Relaxed structures from a DFT study of a free-standing (110) film of 8 cation layers cut from polar orthorhombic (Pca21) ZrO2; polar axis c, with 1 NH3 taken up on each face per 37 Å² cell

They can include metastable forms, forms that only their symmetry keeps from distorting, and reference structures, such as a clean host or a free molecule. Many lattices were held, and may come from another functional. Learned potentials proposed many of the starting structures, and made any amorphous part.

A film (6 H, 2 N, 32 O and 16 Zr atoms), relaxed in r2SCAN+rVV10:
56
Lattice="5.0847 0 0 0 7.3097 0 0 0 32.2" pbc="T T F"
H 2.114 2.802 7.023
H 3.216 3.681 7.878
N 2.468 2.996 7.951
H 2.844 2.112 8.368
O 2.959 0.806 9.534
O 0.067 5.273 9.496
O 2.523 5.38 9.773
Zr 1.265 3.679 9.896
Zr 1.343 7.038 10.023
O 0.427 1.738 10.066
O 3.057 3.241 10.857
Zr 3.807 1.424 11.337
Zr 3.827 5.224 11.328
O 0.003 6.922 11.642
O 0.494 4.051 11.744
O 2.527 7.042 11.766
O 5.074 1.757 13.131
O 3.075 4.663 13.173
O 2.53 1.89 13.288
Zr 1.242 0.06 13.456
Zr 1.266 3.55 13.581
O 0.541 5.537 14.037
O 3.091 7.048 14.508
Zr 3.796 1.707 14.985
Zr 3.795 5.239 15.111
O 5.075 3.382 15.273
O 0.544 0.628 15.37
O 2.534 3.524 15.398
O 3.086 1.148 16.832
O 5.075 5.561 16.805
O 2.532 5.703 16.929
Zr 1.252 3.845 17.092
Zr 1.254 0.069 17.217
O 0.547 2.037 17.693
O 3.083 3.548 18.164
Zr 3.807 5.536 18.62
Zr 3.784 1.715 18.747
O 5.072 7.195 18.914
O 0.531 4.421 19.029
O 2.531 0.02 19.073
O 5.068 2.043 20.436
O 3.034 5.033 20.458
O 2.544 2.163 20.562
Zr 1.264 0.35 20.866
Zr 1.284 3.86 20.872
O 0.512 5.843 21.343
O 2.971 0.036 22.133
Zr 3.884 2.047 22.181
Zr 3.806 5.404 22.306
O 5.065 3.704 22.428
O 0.417 0.97 22.668
O 2.61 3.811 22.71
H 0.3 6.975 23.83
N 5.009 6.091 24.249
H 0.673 5.407 24.323
H 4.655 6.286 25.177

A film (6 H, 2 N, 32 O and 16 Zr atoms), relaxed in r2SCAN+rVV10:
56
Lattice="5.0847 0 0 0 7.3097 0 0 0 32.3" pbc="T T F"
H 1.184 2.995 7.021
O 1.492 3.176 7.906
H 3.082 1.493 8.693
H 3.635 7.268 8.834
N 3.088 0.679 9.303
O 0.04 5.385 9.59
Zr 1.278 3.663 9.796
O 2.504 5.374 9.871
Zr 1.259 6.99 10.095
O 0.538 1.673 10.265
O 3.072 3.155 10.789
Zr 3.838 5.189 11.371
Zr 3.88 1.463 11.479
O 0.462 3.993 11.756
O 5.075 6.876 11.77
O 2.542 7.117 11.77
O 0.015 1.734 13.197
O 3.066 4.658 13.206
O 2.561 1.902 13.351
Zr 1.282 0.037 13.499
Zr 1.27 3.56 13.587
O 0.564 5.524 14.096
O 3.117 7.035 14.555
Zr 3.812 1.704 15.051
Zr 3.812 5.225 15.174
O 0.003 3.374 15.305
O 0.57 0.621 15.416
O 2.546 3.526 15.448
O 3.112 1.141 16.884
O 0.003 5.545 16.851
O 2.546 5.698 16.993
Zr 1.271 3.845 17.126
Zr 1.271 0.059 17.247
O 0.573 2.037 17.743
O 3.109 3.548 18.201
Zr 3.813 5.514 18.711
Zr 3.825 1.725 18.801
O 0.019 7.171 18.948
O 2.558 0.028 19.103
O 0.526 4.414 19.093
O 0 1.958 20.531
O 2.533 2.198 20.529
O 3.009 5.077 20.543
Zr 1.339 0.303 20.821
Zr 1.298 3.887 20.928
O 0.532 5.919 21.508
O 3.083 0.091 22.031
Zr 3.803 2.086 22.206
O 5.048 3.7 22.428
Zr 3.824 5.412 22.503
O 2.585 3.692 22.713
N 0.546 1.087 22.998
H 1.094 1.807 23.467
H 0.54 0.272 23.607
O 4.043 5.902 24.393
H 3.736 6.076 25.279

A film (6 H, 2 N, 32 O and 16 Zr atoms), relaxed in r2SCAN+rVV10:
56
Lattice="5.0847 0 0 0 7.3097 0 0 0 32" pbc="T T F"
H 1.183 3.026 6.992
O 1.49 3.195 7.879
H 3.077 1.513 8.669
H 3.629 7.287 8.811
N 3.081 0.698 9.279
O 0.034 5.403 9.561
Zr 1.273 3.681 9.771
O 2.497 5.394 9.844
Zr 1.252 7.009 10.068
O 0.532 1.693 10.24
O 3.067 3.175 10.765
Zr 3.832 5.208 11.343
Zr 3.873 1.481 11.455
O 0.457 4.015 11.731
O 5.067 6.896 11.744
O 2.535 7.136 11.744
O 0.009 1.756 13.172
O 3.06 4.682 13.18
O 2.555 1.924 13.325
Zr 1.275 0.059 13.474
Zr 1.264 3.583 13.562
O 0.557 5.547 14.07
O 3.109 7.059 14.532
Zr 3.807 1.728 15.024
Zr 3.806 5.25 15.147
O 5.082 3.398 15.279
O 0.564 0.645 15.389
O 2.54 3.551 15.422
O 5.083 5.572 16.823
O 3.105 1.168 16.858
O 2.541 5.722 16.971
Zr 1.26 3.871 17.1
Zr 1.266 0.084 17.221
O 0.563 2.058 17.71
O 3.088 3.57 18.182
Zr 3.809 5.537 18.686
Zr 3.82 1.756 18.768
O 0.01 7.2 18.917
O 2.55 0.067 19.08
O 0.502 4.414 19.06
O 5.081 1.994 20.512
O 2.54 2.214 20.528
O 2.965 5.124 20.499
Zr 1.315 0.316 20.796
Zr 1.282 3.903 20.914
O 0.484 5.907 21.392
O 2.992 0.11 22.082
Zr 3.793 2.098 22.182
O 5.042 3.726 22.44
Zr 3.824 5.43 22.452
O 2.588 3.74 22.674
O 0.461 1.018 22.787
H 0.345 0.275 23.418
N 4.324 6.149 24.376
H 3.824 6.824 24.944
H 4.882 5.583 25.008
